Relaxed crystal structures

MnVO3 (Cc), relaxed in r2SCAN+U:
{"group": "Cc", "cell": {"a": 9.535, "b": 5.174, "c": 5.371, "beta": 128.43}, "sites": [["Mn", "4a", 0.713, 0.2424, 0.287], ["V", "4a", -0.0033, 0.2537, 0.0114], ["O", "4a", 0.7517, 0.1382, 0.7241], ["O", "4a", 0.0642, 0.0627, 0.3431], ["O", "4a", 0.9539, 0.5729, 0.1317]]}

FeVO3 (R-3), relaxed in HSE06:
{"group": "R-3", "cell": {"a": 5.032, "c": 13.751}, "sites": [["Fe", "6c", 0, 0, 0.3584], ["V", "6c", 0, 0, 0.1516], ["O", "18f", 0.3061, 0.003, 0.2491]]}

Fe4V3O12 (R-3), relaxed in r2SCAN+U:
{"group": "R-3", "cell": {"a": 9.991, "c": 13.757}, "sites": [["Fe", "6c", 0, 0, 0.3598], ["Fe", "18f", 0.5043, 0.0094, 0.3561], ["V", "18f", 0.9824, 0.4843, 0.1485], ["O", "18f", 0.8277, 0.9846, 0.259], ["O", "18f", 0.3434, 0.9996, 0.2418], ["O", "18f", 0.8647, 0.5075, 0.2518], ["O", "18f", 0.3409, 0.4973, 0.2453]]}

Fe8V7O24 (R3), relaxed in r2SCAN+U:
{"group": "R3", "cell": {"a": 10.052, "c": 13.757}, "sites": [["Fe", "3a", 0, 0, 0.358], ["Fe", "3a", 0, 0, 0.6427], ["Fe", "9b", 0.4999, 0.0003, 0.3632], ["Fe", "9b", 0.4942, 0.9931, 0.6499], ["V", "3a", 0, 0, 0.8524], ["V", "9b", 0.0045, 0.5004, 0.1548], ["V", "9b", 0.023, 0.5135, 0.8545], ["O", "9b", 0.8277, 0.9871, 0.2623], ["O", "9b", 0.3406, 0.9956, 0.2515], ["O", "9b", 0.8475, 0.4956, 0.2537], ["O", "9b", 0.342, 0.4934, 0.2508], ["O", "9b", 0.1545, 0.0045, 0.7547], ["O", "9b", 0.6492, -0.0039, 0.7598], ["O", "9b", 0.1356, 0.4885, 0.7557], ["O", "9b", 0.6544, 0.4979, 0.7568]]}

MnV3O6 (P1), relaxed in r2SCAN+U:
{"group": "P1", "cell": {"a": 5.027, "b": 5.087, "c": 5.481, "alpha": 62.21, "beta": 62.28, "gamma": 60.6}, "sites": [["Mn", "1a", 0.1449, 0.139, 0.075], ["V", "1a", 0.8557, 0.8528, 0.9312], ["V", "1a", 0.3452, 0.3458, 0.447], ["V", "1a", 0.6589, 0.6507, 0.5382], ["O", "1a", 0.0864, 0.4732, 0.2342], ["O", "1a", 0.9416, 0.5858, 0.7219], ["O", "1a", 0.2452, 0.9583, 0.7177], ["O", "1a", 0.7164, 0.0613, 0.2384], ["O", "1a", 0.477, 0.7197, 0.2371], ["O", "1a", 0.5735, 0.2562, 0.7045]]}

Fe10V9O30 (P1), relaxed in r2SCAN+U:
{"group": "P1", "cell": {"a": 7.406, "b": 8.715, "c": 9.625, "alpha": 81.28, "beta": 61.75, "gamma": 66.88}, "sites": [["Fe", "1a", 0.215, 0.857, 0.43], ["Fe", "1a", 0.8175, 0.4573, 0.636], ["Fe", "1a", 0.4132, 0.0564, 0.8411], ["Fe", "1a", 0.0221, 0.6591, 0.0363], ["Fe", "1a", 0.6252, 0.2544, 0.2352], ["Fe", "1a", 0.7838, 0.1465, 0.5849], ["Fe", "1a", 0.3947, 0.7462, 0.7713], ["Fe", "1a", 0.98, 0.3486, 0.9806], ["Fe", "1a", 0.5972, 0.9392, 0.1779], ["Fe", "1a", 0.1917, 0.5322, 0.378], ["V", "1a", 0.6954, 0.5426, 0.3842], ["V", "1a", 0.2955, 0.1367, 0.5882], ["V", "1a", 0.8926, 0.7383, 0.7879], ["V", "1a", 0.4938, 0.3401, 0.9903], ["V", "1a", 0.9148, 0.0587, 0.8279], ["V", "1a", 0.4841, 0.6778, 0.0381], ["V", "1a", 0.1145, 0.2371, 0.2244], ["V", "1a", 0.7403, 0.866, 0.4127], ["V", "1a", 0.314, 0.4607, 0.625], ["O", "1a", 0.3038, 0.7004, 0.2398], ["O", "1a", 0.8807, 0.3134, 0.4391], ["O", "1a", 0.4862, 0.9158, 0.632], ["O", "1a", 0.0791, 0.5194, 0.8436], ["O", "1a", 0.6792, 0.1198, 0.0451], ["O", "1a", 0.2731, 0.0406, 0.2583], ["O", "1a", 0.8751, 0.6279, 0.4413], ["O", "1a", 0.4695, 0.2243, 0.6486], ["O", "1a", 0.0731, 0.8223, 0.847], ["O", "1a", 0.6649, 0.4339, 0.0439], ["O", "1a", 0.8941, 0.9495, 0.4483], ["O", "1a", 0.5156, 0.5564, 0.6253], ["O", "1a", 0.1094, 0.1584, 0.8287], ["O", "1a", 0.6974, 0.7623, 0.0278], ["O", "1a", 0.3031, 0.3549, 0.2259], ["O", "1a", 0.7291, 0.2812, 0.7709], ["O", "1a", 0.3548, 0.8686, 0.9537], ["O", "1a", 0.9311, 0.4869, 0.1715], ["O", "1a", 0.5409, 0.081, 0.3719], ["O", "1a", 0.1322, 0.6807, 0.5688], ["O", "1a", 0.7333, 0.9763, 0.7728], ["O", "1a", 0.3363, 0.5764, 0.9701], ["O", "1a", 0.9295, 0.1972, 0.1687], ["O", "1a", 0.5261, 0.7774, 0.3722], ["O", "1a", 0.1361, 0.3742, 0.5658], ["O", "1a", 0.0988, 0.0383, 0.587], ["O", "1a", 0.707, 0.6347, 0.7838], ["O", "1a", 0.2968, 0.2375, 0.9908], ["O", "1a", 0.8785, 0.8333, 0.195], ["O", "1a", 0.4992, 0.4382, 0.3876]]}

Fe8V7O24 (P1), relaxed in r2SCAN+U:
{"group": "P1", "cell": {"a": 5.016, "b": 7.44, "c": 10.822, "alpha": 84.31, "beta": 90.35, "gamma": 89.91}, "sites": [["Fe", "1a", 0, 0.358, 0.358], ["Fe", "1a", 0.5044, 0.8651, 0.6231], ["Fe", "1a", 0.0234, 0.3684, 0.8713], ["Fe", "1a", 0.4995, 0.8745, 0.1266], ["Fe", "1a", 0.0059, 0.6525, 0.6532], ["Fe", "1a", 0.5045, 0.145, 0.9112], ["Fe", "1a", 0.0074, 0.6506, 0.1572], ["Fe", "1a", 0.4929, 0.1498, 0.4135], ["V", "1a", 0.4985, 0.6543, 0.4146], ["V", "1a", 0.0063, 0.1616, 0.6652], ["V", "1a", 0.5142, 0.6511, 0.9214], ["V", "1a", 0.0066, 0.8625, 0.8644], ["V", "1a", 0.5006, 0.3388, 0.1244], ["V", "1a", 0.9957, 0.877, 0.3542], ["V", "1a", 0.5071, 0.3592, 0.6135], ["O", "1a", 0.3262, 0.2681, 0.2678], ["O", "1a", 0.8105, 0.7615, 0.5095], ["O", "1a", 0.3137, 0.2609, 0.7619], ["O", "1a", 0.8071, 0.7642, 1.0119], ["O", "1a", 0.8064, 0.4261, 0.1891], ["O", "1a", 0.3393, 0.9065, 0.4372], ["O", "1a", 0.8536, 0.412, 0.6878], ["O", "1a", 0.3525, 0.9048, 0.9391], ["O", "1a", 0.8552, 0.0894, 0.3598], ["O", "1a", 0.3596, 0.6056, 0.5909], ["O", "1a", 0.8606, 0.1092, 0.8431], ["O", "1a", 0.3546, 0.6012, 0.088], ["O", "1a", 0.6953, 0.7585, 0.7716], ["O", "1a", 0.2355, 0.2851, 1.0079], ["O", "1a", 0.6962, 0.7651, 0.2705], ["O", "1a", 0.1975, 0.2579, 0.5157], ["O", "1a", 0.1725, 0.6151, 0.8414], ["O", "1a", 0.6299, 0.1141, 0.0906], ["O", "1a", 0.1528, 0.5993, 0.3449], ["O", "1a", 0.6564, 0.1071, 0.5968], ["O", "1a", 0.1513, 0.9147, 0.6897], ["O", "1a", 0.6709, 0.4381, 0.9325], ["O", "1a", 0.1549, 0.8894, 0.1996], ["O", "1a", 0.6573, 0.4107, 0.4416]]}

Fe10V9O30 (P1), relaxed in r2SCAN+U:
{"group": "P1", "cell": {"a": 7.402, "b": 8.707, "c": 8.949, "alpha": 80.57, "beta": 71.66, "gamma": 67.07}, "sites": [["Fe", "1a", 0, 0, 0], ["Fe", "1a", 0.0574, 0.6437, 0.9739], ["Fe", "1a", 0.9469, 0.3522, 0.0242], ["Fe", "1a", 0.1586, 0.7417, 0.2409], ["Fe", "1a", 0.8385, 0.2614, 0.7602], ["Fe", "1a", 0.2433, 0.0663, 0.1718], ["Fe", "1a", 0.7575, 0.932, 0.8265], ["Fe", "1a", 0.3755, 0.1465, 0.4173], ["Fe", "1a", 0.6262, 0.842, 0.5865], ["Fe", "1a", 0.4427, 0.466, 0.385], ["V", "1a", 0.5734, 0.5382, 0.6142], ["V", "1a", 0.0717, 0.5441, 0.623], ["V", "1a", 0.9406, 0.4531, 0.374], ["V", "1a", 0.141, 0.8731, 0.5935], ["V", "1a", 0.8617, 0.1244, 0.4116], ["V", "1a", 0.3381, 0.2412, 0.7812], ["V", "1a", 0.6653, 0.7565, 0.2134], ["V", "1a", 0.4931, 0.3243, 0.0342], ["V", "1a", 0.5102, 0.6681, 0.9764], ["O", "1a", 0.0574, 0.8451, 0.8298], ["O", "1a", 0.9414, 0.1548, 0.1725], ["O", "1a", 0.0795, 0.1812, 0.8484], ["O", "1a", 0.9223, 0.8156, 0.1512], ["O", "1a", 0.0905, 0.4773, 0.8403], ["O", "1a", 0.9115, 0.5188, 0.1585], ["O", "1a", 0.1024, 0.9156, 0.3788], ["O", "1a", 0.9, 0.0822, 0.6245], ["O", "1a", 0.1146, 0.2208, 0.3538], ["O", "1a", 0.888, 0.775, 0.646], ["O", "1a", 0.1212, 0.5613, 0.384], ["O", "1a", 0.8776, 0.4408, 0.6168], ["O", "1a", 0.2691, 0.885, 0.049], ["O", "1a", 0.7257, 0.1159, 0.9506], ["O", "1a", 0.3029, 0.6343, 0.5767], ["O", "1a", 0.7087, 0.3653, 0.4397], ["O", "1a", 0.2959, 0.2361, 0.0145], ["O", "1a", 0.712, 0.761, 0.9826], ["O", "1a", 0.305, 0.5618, 0.039], ["O", "1a", 0.7005, 0.4252, 0.9588], ["O", "1a", 0.3067, 0.3242, 0.5745], ["O", "1a", 0.6921, 0.6715, 0.4247], ["O", "1a", 0.3285, 0.9477, 0.5651], ["O", "1a", 0.6749, 0.0491, 0.4385], ["O", "1a", 0.4769, 0.298, 0.2271], ["O", "1a", 0.5269, 0.6821, 0.7618], ["O", "1a", 0.4787, 0.6455, 0.2196], ["O", "1a", 0.5231, 0.3578, 0.7683], ["O", "1a", 0.4914, 0.955, 0.2433], ["O", "1a", 0.5102, 0.0405, 0.7556]]}

Fe11V8O30 (P-1), relaxed in r2SCAN+U:
{"group": "P-1", "cell": {"a": 7.41, "b": 8.715, "c": 8.953, "alpha": 80.7, "beta": 71.68, "gamma": 66.98}, "sites": [["Fe", "2i", 0.0541, 0.6455, 0.9748], ["Fe", "2i", 0.1582, 0.7412, 0.2413], ["Fe", "2i", 0.244, 0.0671, 0.1726], ["Fe", "2i", 0.373, 0.1496, 0.4175], ["Fe", "2i", 0.4387, 0.4694, 0.3869], ["Fe", "1a", 0, 0, 0], ["V", "2i", 0.0654, 0.5445, 0.6239], ["V", "2i", 0.1388, 0.8745, 0.592], ["V", "2i", 0.337, 0.2437, 0.7835], ["V", "2i", 0.4923, 0.3273, 0.0329], ["O", "2i", 0.0558, 0.8459, 0.8299], ["O", "2i", 0.0779, 0.1826, 0.8494], ["O", "2i", 0.09, 0.4781, 0.842], ["O", "2i", 0.1026, 0.9167, 0.3767], ["O", "2i", 0.1123, 0.2222, 0.3544], ["O", "2i", 0.1203, 0.5603, 0.3814], ["O", "2i", 0.2732, 0.882, 0.0485], ["O", "2i", 0.291, 0.6377, 0.5712], ["O", "2i", 0.2939, 0.2376, 0.017], ["O", "2i", 0.3051, 0.5658, 0.037], ["O", "2i", 0.3076, 0.3273, 0.576], ["O", "2i", 0.3262, 0.9486, 0.5655], ["O", "2i", 0.4741, 0.3021, 0.2269], ["O", "2i", 0.4766, 0.6462, 0.2225], ["O", "2i", 0.491, 0.9564, 0.2431]]}
